Relaxed structures: P63/mmc Ru(0001) on P41212 Ti5Si4(001)

15 cells of Ru(0001) on 2 of Ti5Si4(001), with [7-5-20] along [110]; the film is strained by −1.0% and −4.8% in the plane and +1.5% along its normal. The learned potential PET-MAD placed the film on the substrate, for up to three pairs of terminations. DFT then relaxed up to 6 Å on each side of the interface, with the rest of the substrate held and the rest of the film rigid, and the same atoms of each slab alone.

The interface (Ru90Si32Ti40), relaxed in r2SCAN+rVV10:
162
Lattice="6.6787 6.6787 0 -6.6787 6.6787 0 0 0 38.4" pbc="T T F"
Ti 2.132 4.404 7.303
Ti 2.132 11.082 7.303
Si -0.348 4.856 7.761
Si -0.348 11.535 7.761
Ti -2.399 6.627 7.878
Ti 4.28 6.627 7.878
Si -4.144 8.606 8.079
Si 2.535 8.606 8.079
Ti -2.258 3.427 8.631
Ti -2.258 10.106 8.631
Ti -5.616 6.709 8.733
Ti 1.062 6.709 8.733
Si -0.939 1.372 9.35
Si -0.939 8.051 9.35
Si -3.679 5.273 9.485
Si 3 5.273 9.485
Ti 1.043 3.377 9.744
Ti 1.043 10.056 9.744
Ti -1.138 5.537 10.205
Ti -1.138 12.216 10.205
Ti -3.3 7.701 10.632
Ti 3.379 7.701 10.632
Si -1.327 3.057 10.982
Si -1.327 9.735 10.982
Si -5.309 5.729 11.159
Si 1.37 5.729 11.159
Ti -0.024 0.992 11.709
Ti -0.024 7.671 11.709
Ti -3.312 4.324 11.801
Ti 3.367 4.324 11.801
Si 1.964 2.391 12.305
Si 1.964 9.07 12.305
Si -2 6.374 12.482
Si 4.679 6.374 12.482
Ti -0.017 4.372 12.86
Ti -0.017 11.051 12.86
Ti -2.196 2.196 13.249
Ti -2.196 8.875 13.249
Ti -4.388 6.681 13.652
Ti 2.343 6.734 13.667
Si 0.309 2.002 14.013
Si 0.315 8.684 14.016
Si -2.391 4.723 14.206
Si 4.304 4.732 14.194
Ti 2.379 3.296 14.643
Ti 2.311 10.058 14.726
Ti -0.963 6.679 14.795
Ti 5.622 6.747 14.818
Si 1.009 5.308 15.325
Si 0.841 11.975 15.356
Si -3.04 7.956 15.534
Si 3.639 8.149 15.559
Ti -0.937 3.371 15.882
Ti -1.064 9.939 15.91
Ti -5.547 7.802 16.282
Ti 1.164 7.826 16.272
Ti -3.551 5.644 16.648
Ti 3.366 5.733 16.57
Si 1.615 3.667 16.92
Si 1.347 10.352 17.104
Si 5.291 7.679 17.191
Si -1.433 7.168 17.284
Ti -0.284 12.201 17.805
Ti 0.626 5.661 18.047
Ti 3.545 9.446 18.013
Ti -3.439 8.654 18.064
Si -1.63 4.724 18.259
Si -2.296 10.843 18.357
Si 2.253 7.403 18.482
Ti -0.338 9.103 18.465
Ti 0.101 2.624 18.552
Si -5.071 6.891 18.585
Ru 4.402 6.602 19.264
Ru 1.57 10.943 19.544
Ru -1.106 6.655 19.834
Ru 2.902 4.383 20.299
Ru 1.645 2.122 20.445
Ru -2.52 4.293 20.422
Ru 0.115 4.363 20.399
Ru 2.881 8.768 20.433
Ru -1.068 11.083 20.409
Ru -1.244 1.992 20.505
Ru -6.468 6.53 20.465
Ru -3.764 6.54 20.472
Ru 1.454 6.534 20.496
Ru -2.43 8.807 20.468
Ru 0.254 8.858 20.64
Ru 1.54 5.041 22.55
Ru 4.209 5.11 22.521
Ru -5.11 7.287 22.536
Ru -3.776 9.551 22.549
Ru -2.467 2.833 22.577
Ru 0.209 2.832 22.565
Ru -3.803 5.053 22.591
Ru -1.155 5.083 22.569
Ru -2.434 7.298 22.571
Ru 0.194 7.27 22.617
Ru 2.89 7.275 22.603
Ru 5.544 7.261 22.613
Ru -1.121 9.539 22.622
Ru 1.587 9.554 22.638
Ru 0.242 11.734 22.592
Ru -1.116 2.116 24.736
Ru 1.559 2.124 24.711
Ru -2.46 4.347 24.735
Ru 0.204 4.343 24.712
Ru 2.891 4.348 24.734
Ru -6.465 6.579 24.738
Ru -3.791 6.576 24.737
Ru -1.131 6.572 24.717
Ru 1.549 6.566 24.742
Ru 4.216 6.566 24.711
Ru -2.467 8.8 24.737
Ru 2.887 8.791 24.747
Ru -1.125 11.036 24.733
Ru 1.554 11.031 24.727
Ru 0.216 8.798 24.753
Ru -2.455 2.845 26.914
Ru 0.217 2.845 26.914
Ru -3.791 5.072 26.914
Ru -1.119 5.072 26.914
Ru 1.552 5.072 26.914
Ru 4.224 5.071 26.914
Ru -5.127 7.298 26.914
Ru -2.455 7.298 26.914
Ru 0.216 7.298 26.914
Ru 2.888 7.298 26.914
Ru 5.559 7.298 26.914
Ru -3.791 9.524 26.914
Ru -1.119 9.524 26.914
Ru 1.552 9.524 26.914
Ru 0.216 11.75 26.914
Ru -1.12 2.12 29.085
Ru 1.551 2.12 29.085
Ru -2.456 4.346 29.085
Ru 0.216 4.346 29.085
Ru 2.887 4.346 29.085
Ru -6.463 6.572 29.085
Ru -3.791 6.572 29.085
Ru -1.12 6.572 29.085
Ru 1.552 6.572 29.085
Ru 4.223 6.572 29.085
Ru -2.456 8.799 29.085
Ru 0.216 8.799 29.085
Ru 2.887 8.799 29.085
Ru -1.12 11.025 29.085
Ru 1.551 11.025 29.085
Ru -2.457 2.839 31.18
Ru 0.214 2.839 31.18
Ru -3.793 5.065 31.18
Ru -1.121 5.065 31.18
Ru 1.55 5.065 31.18
Ru 4.222 5.065 31.18
Ru -5.129 7.291 31.18
Ru -2.457 7.291 31.18
Ru 0.214 7.291 31.18
Ru 2.886 7.291 31.18
Ru 5.557 7.291 31.18
Ru -3.793 9.518 31.18
Ru -1.121 9.518 31.18
Ru 1.55 9.517 31.18
Ru 0.214 11.744 31.18

The strained slab of P63/mmc Ru(0001) alone (Ru90), relaxed in r2SCAN+rVV10:
90
Lattice="6.6787 6.6787 0 -6.6787 6.6787 0 0 0 24" pbc="T T F"
Ru -1.159 2.119 6.618
Ru 1.513 2.12 6.618
Ru -2.494 4.346 6.618
Ru 0.177 4.346 6.618
Ru 2.848 4.346 6.618
Ru -6.502 6.572 6.618
Ru -3.83 6.572 6.618
Ru -1.159 6.572 6.618
Ru 1.513 6.572 6.618
Ru 4.184 6.572 6.618
Ru -2.494 8.798 6.618
Ru 0.177 8.798 6.618
Ru 2.849 8.798 6.618
Ru -1.159 11.024 6.618
Ru 1.513 11.024 6.618
Ru -2.494 2.843 8.721
Ru 0.177 2.843 8.721
Ru -3.83 5.069 8.721
Ru -1.159 5.069 8.721
Ru 1.513 5.069 8.721
Ru 4.184 5.069 8.721
Ru -5.166 7.296 8.721
Ru -2.494 7.296 8.721
Ru 0.177 7.296 8.721
Ru 2.849 7.296 8.721
Ru 5.52 7.296 8.721
Ru -3.83 9.522 8.721
Ru -1.159 9.522 8.721
Ru 1.513 9.522 8.721
Ru 0.177 11.748 8.721
Ru -1.159 2.115 10.875
Ru 1.513 2.115 10.875
Ru -2.494 4.341 10.875
Ru 0.177 4.341 10.875
Ru 2.849 4.341 10.875
Ru -6.502 6.567 10.875
Ru -3.83 6.567 10.875
Ru -1.159 6.567 10.875
Ru 1.513 6.567 10.875
Ru 4.184 6.567 10.875
Ru -2.494 8.793 10.875
Ru 0.177 8.793 10.875
Ru 2.849 8.793 10.875
Ru -1.158 11.02 10.875
Ru 1.513 11.02 10.875
Ru -2.494 2.844 13.075
Ru 0.177 2.845 13.075
Ru -3.83 5.071 13.075
Ru -1.159 5.071 13.075
Ru 1.513 5.071 13.075
Ru 4.184 5.071 13.075
Ru -5.166 7.297 13.075
Ru -2.494 7.297 13.075
Ru 0.177 7.297 13.075
Ru 2.849 7.297 13.075
Ru 5.52 7.297 13.075
Ru -3.83 9.523 13.075
Ru -1.159 9.523 13.075
Ru 1.513 9.523 13.075
Ru 0.177 11.749 13.075
Ru -1.159 2.119 15.245
Ru 1.512 2.119 15.245
Ru -2.495 4.345 15.245
Ru 0.176 4.346 15.245
Ru 2.848 4.346 15.245
Ru -6.502 6.572 15.245
Ru -3.831 6.572 15.245
Ru -1.159 6.572 15.245
Ru 1.512 6.572 15.245
Ru 4.184 6.572 15.245
Ru -2.495 8.798 15.245
Ru 0.176 8.798 15.245
Ru 2.848 8.798 15.245
Ru -1.159 11.024 15.245
Ru 1.512 11.024 15.245
Ru -2.496 2.838 17.34
Ru 0.175 2.838 17.34
Ru -3.832 5.064 17.34
Ru -1.161 5.064 17.34
Ru 1.511 5.064 17.34
Ru 4.182 5.064 17.34
Ru -5.168 7.291 17.34
Ru -2.496 7.291 17.34
Ru 0.175 7.291 17.34
Ru 2.847 7.291 17.34
Ru 5.518 7.291 17.34
Ru -3.832 9.517 17.34
Ru -1.161 9.517 17.34
Ru 1.511 9.517 17.34
Ru 0.175 11.743 17.34

The interface (Ru90Si32Ti40), relaxed in r2SCAN+rVV10:
162
Lattice="6.6787 6.6787 0 -6.6787 6.6787 0 0 0 38.4" pbc="T T F"
Si -5.188 5.889 7.283
Si 1.491 5.889 7.283
Ti -0.103 0.994 7.592
Ti -0.103 7.673 7.592
Ti -3.391 4.314 7.666
Ti 3.288 4.314 7.666
Si 1.992 2.284 8.176
Si 1.992 8.963 8.176
Si -2.076 6.37 8.263
Si 4.603 6.37 8.263
Ti -0.01 4.422 8.799
Ti -0.01 11.101 8.799
Ti -2.178 2.222 9.071
Ti -2.178 8.901 9.071
Ti -4.351 6.715 9.627
Ti 2.328 6.715 9.627
Si 0.287 2.022 9.863
Si 0.287 8.701 9.863
Si -2.38 4.702 10.006
Si 4.299 4.702 10.006
Ti 2.348 3.311 10.586
Ti -1.004 6.71 10.646
Ti 5.675 6.71 10.646
Ti 2.348 9.99 10.586
Si 0.927 5.298 11.221
Si 0.927 11.976 11.221
Si -3.023 8.033 11.381
Si 3.656 8.033 11.381
Ti -1.04 3.318 11.747
Ti -1.04 9.996 11.747
Ti 1.143 1.149 12.148
Ti 1.143 7.827 12.148
Ti -3.357 5.646 12.531
Ti 3.322 5.646 12.531
Si 1.33 3.642 12.908
Si 1.33 10.321 12.908
Si -1.374 7.63 13.079
Si 5.304 7.63 13.079
Ti 0.008 5.668 13.634
Ti 0.021 12.366 13.616
Ti -3.367 9.021 13.699
Ti 3.293 8.996 13.705
Si -1.962 4.275 14.219
Si -1.957 10.982 14.192
Si 1.981 6.929 14.444
Si -4.671 6.962 14.402
Ti 0.043 2.324 14.735
Ti 0.037 8.989 14.771
Ti 2.192 11.147 15.173
Ti 2.202 4.467 15.272
Ti 4.291 6.545 15.601
Ti -2.289 6.619 15.557
Si -0.3 11.373 15.943
Si -0.301 4.674 15.999
Si -4.302 8.622 16.07
Si 2.341 8.612 16.063
Ti -2.3 9.979 16.466
Ti -2.33 3.292 16.565
Ti -5.598 6.593 16.778
Si -0.893 1.303 17.003
Ti 1.118 6.538 16.979
Si -0.84 8.037 17.16
Si -3.62 5.283 17.442
Ti 1.098 10.078 17.819
Ti 1.048 3.253 17.877
Si 3.063 5.109 17.974
Ti -1.255 5.502 18.307
Ti 5.666 5.689 18.298
Ti -3.181 7.826 18.337
Ti 3.255 7.794 18.362
Si -1.398 9.869 18.679
Si -1.351 2.765 18.758
Ru -0.041 7.76 19.432
Ru -4.43 5.251 19.622
Ru 2.285 3.695 20.019
Ru 4.385 5.123 20.33
Ru 2.168 6.473 20.298
Ru 0.037 5.1 20.355
Ru -4.504 7.806 20.406
Ru 4.553 7.773 20.42
Ru 2.166 9.154 20.363
Ru 0.09 10.502 20.4
Ru 0.069 2.485 20.536
Ru -2.38 3.885 20.47
Ru -2.179 6.483 20.484
Ru 0.083 13.095 20.47
Ru -2.212 9.059 20.608
Ru -1.522 5.107 22.538
Ru 5.157 6.424 22.549
Ru 0.692 6.474 22.523
Ru 2.916 7.776 22.457
Ru 0.684 9.096 22.538
Ru 0.696 1.095 22.643
Ru -1.543 2.461 22.579
Ru 0.729 3.805 22.595
Ru 2.913 5.115 22.553
Ru -3.762 6.45 22.567
Ru -1.492 7.763 22.636
Ru -3.779 9.124 22.591
Ru -1.523 10.484 22.568
Ru 2.886 10.459 22.595
Ru 0.735 11.805 22.588
Ru -0.025 2.456 24.72
Ru -2.252 3.777 24.722
Ru 2.214 3.787 24.71
Ru -4.468 5.115 24.713
Ru -0.02 5.124 24.734
Ru 4.426 5.121 24.704
Ru -2.244 6.449 24.734
Ru 2.208 6.445 24.705
Ru -4.467 7.785 24.731
Ru -0.006 7.78 24.713
Ru 4.43 7.782 24.701
Ru -2.243 9.119 24.746
Ru 2.209 9.118 24.716
Ru -0.018 10.45 24.718
Ru -0.03 13.119 24.732
Ru 0.706 1.109 26.901
Ru -1.52 2.445 26.901
Ru -3.747 3.78 26.901
Ru 0.706 3.78 26.901
Ru -1.52 5.116 26.901
Ru 2.932 5.116 26.901
Ru -3.747 6.452 26.901
Ru 0.706 6.452 26.901
Ru 5.158 6.452 26.901
Ru -1.52 7.787 26.901
Ru 2.932 7.787 26.901
Ru -3.747 9.123 26.901
Ru 0.706 9.123 26.901
Ru -1.52 10.459 26.901
Ru 0.706 11.795 26.901
Ru -0.019 2.444 29.072
Ru -2.246 3.78 29.072
Ru 2.207 3.78 29.072
Ru -4.472 5.115 29.072
Ru -0.02 5.115 29.072
Ru 4.433 5.115 29.072
Ru -2.246 6.451 29.072
Ru 2.207 6.451 29.072
Ru -4.472 7.787 29.072
Ru -0.02 7.787 29.072
Ru 4.433 7.787 29.072
Ru -2.246 9.123 29.072
Ru 2.207 9.123 29.072
Ru -0.019 10.458 29.072
Ru -0.019 13.13 29.072
Ru 0.699 1.107 31.167
Ru -1.527 2.442 31.167
Ru -3.753 3.778 31.167
Ru 0.699 3.778 31.167
Ru -1.527 5.114 31.167
Ru 2.925 5.114 31.167
Ru -3.753 6.45 31.167
Ru 0.699 6.45 31.167
Ru 5.152 6.45 31.167
Ru -1.527 7.785 31.167
Ru 2.925 7.785 31.167
Ru -3.753 9.121 31.167
Ru 0.699 9.121 31.167
Ru -1.527 10.457 31.167
Ru 0.699 11.793 31.167

The interface (Ru90Si32Ti40), relaxed in r2SCAN+rVV10:
162
Lattice="6.6787 6.6787 0 -6.6787 6.6787 0 0 0 38.4" pbc="T T F"
Si -1.523 2.876 7.353
Ti -3.345 7.693 7.441
Ti 3.333 7.693 7.441
Si -1.523 9.555 7.353
Si -5.164 5.889 7.732
Si 1.514 5.889 7.732
Ti -0.052 1.047 8.195
Ti -0.052 7.725 8.195
Ti -3.32 4.354 8.259
Ti 3.359 4.354 8.259
Si 1.943 2.44 8.909
Si 1.943 9.119 8.909
Si -1.94 6.331 8.978
Si 4.739 6.331 8.978
Ti -0.025 4.37 9.251
Ti -0.026 11.049 9.251
Ti -2.202 8.864 9.768
Ti 4.477 8.864 9.768
Ti -4.337 6.73 10.208
Ti 2.342 6.73 10.208
Si 0.281 2.024 10.533
Si 0.281 8.703 10.533
Si -2.374 4.701 10.67
Si 4.305 4.701 10.67
Ti 2.358 3.323 11.266
Ti -0.988 6.707 11.317
Ti 5.69 6.707 11.317
Ti 2.358 10.002 11.266
Si 0.943 5.302 11.843
Si 0.943 11.981 11.843
Si -3.032 8.018 12.036
Si 3.647 8.018 12.036
Ti -1.033 3.322 12.401
Ti -1.033 10.001 12.401
Ti 1.143 1.143 12.79
Ti 1.143 7.822 12.79
Ti -3.357 5.646 13.18
Ti 3.322 5.646 13.18
Si 1.376 3.667 13.571
Si 1.337 10.336 13.574
Si 5.307 7.639 13.693
Si -1.385 7.622 13.751
Ti 0.027 5.684 14.228
Ti -0.007 12.352 14.238
Ti 3.296 9.01 14.335
Ti -3.397 8.957 14.41
Si -1.976 4.296 14.822
Si -1.96 10.896 14.845
Si -4.74 6.939 15.118
Si 2.004 6.912 15.103
Ti 0.028 2.335 15.327
Ti 0.05 8.986 15.432
Ti 2.278 4.435 15.947
Ti 2.169 11.176 15.898
Ti 4.449 6.698 15.976
Ti -2.305 6.699 16.224
Si -0.248 4.705 16.488
Si -0.377 11.377 16.526
Si 2.444 8.541 16.719
Si -4.426 8.618 16.773
Ti -2.372 3.397 17.208
Ti -2.179 9.678 17.267
Ti -5.933 6.693 17.705
Ti 1.357 6.456 17.775
Si 5.004 7.86 18.2
Si -0.689 7.98 18.202
Ti 1.001 10.044 18.215
Ti 0.283 2.949 18.278
Si -3.847 5.278 18.379
Si 2.524 4.154 18.482
Ti 4.756 5.394 18.472
Ti -1.223 5.488 18.603
Ru -2.488 2.956 19.637
Ru -4.795 6.888 20.09
Ru -0.367 9.495 20.22
Ru -0.336 1.492 20.307
Ru 1.884 5.533 20.348
Ru -2.538 8.121 20.339
Ru 1.905 2.823 20.425
Ru 4.123 4.122 20.411
Ru -0.248 6.879 20.397
Ru 4.101 6.947 20.358
Ru 1.934 8.227 20.354
Ru -0.244 12.177 20.357
Ru -0.336 4.15 20.511
Ru -2.609 5.502 20.535
Ru 1.939 10.827 20.459
Ru 4.864 5.513 22.477
Ru -6.248 6.84 22.484
Ru 2.635 6.846 22.492
Ru -1.816 6.864 22.533
Ru -4.039 8.152 22.528
Ru 0.429 8.202 22.517
Ru 4.851 8.185 22.535
Ru -1.823 9.48 22.527
Ru 2.673 9.494 22.535
Ru 0.385 10.837 22.507
Ru 0.405 2.806 22.556
Ru -1.836 4.141 22.59
Ru 2.63 4.165 22.55
Ru -4.066 5.512 22.619
Ru 0.418 5.51 22.564
Ru -0.314 1.478 24.683
Ru -2.535 2.816 24.678
Ru 1.918 2.825 24.685
Ru -0.307 4.165 24.709
Ru 4.148 4.161 24.671
Ru -2.536 5.499 24.695
Ru 1.921 5.505 24.68
Ru -4.774 6.843 24.679
Ru -0.31 6.842 24.687
Ru 4.142 6.835 24.685
Ru -2.543 8.172 24.694
Ru 1.913 8.168 24.681
Ru -0.317 9.505 24.655
Ru 1.906 10.835 24.687
Ru -0.314 12.186 24.679
Ru 0.414 2.826 26.87
Ru -1.812 4.162 26.87
Ru 2.64 4.162 26.87
Ru -4.039 5.498 26.87
Ru 0.414 5.498 26.87
Ru 4.866 5.498 26.87
Ru -6.265 6.833 26.87
Ru -1.812 6.833 26.87
Ru 2.64 6.833 26.87
Ru -4.039 8.169 26.87
Ru 0.414 8.169 26.87
Ru 4.866 8.169 26.87
Ru -1.812 9.505 26.87
Ru 2.64 9.505 26.87
Ru 0.414 10.841 26.87
Ru -0.311 1.49 29.041
Ru -2.538 2.825 29.041
Ru 1.915 2.825 29.041
Ru -0.311 4.161 29.041
Ru 4.141 4.161 29.041
Ru -2.538 5.497 29.041
Ru 1.915 5.497 29.041
Ru -4.764 6.833 29.041
Ru -0.311 6.833 29.041
Ru 4.141 6.833 29.041
Ru -2.538 8.168 29.041
Ru 1.915 8.168 29.041
Ru -0.311 9.504 29.041
Ru 1.915 10.84 29.041
Ru -0.311 12.176 29.041
Ru 0.407 2.824 31.136
Ru -1.819 4.16 31.136
Ru 2.634 4.16 31.136
Ru -4.045 5.495 31.136
Ru 0.407 5.495 31.136
Ru 4.86 5.495 31.136
Ru -6.271 6.831 31.136
Ru -1.819 6.831 31.136
Ru 2.634 6.831 31.136
Ru -4.045 8.167 31.136
Ru 0.408 8.167 31.136
Ru 4.86 8.167 31.136
Ru -1.819 9.503 31.136
Ru 2.634 9.503 31.136
Ru 0.408 10.838 31.136
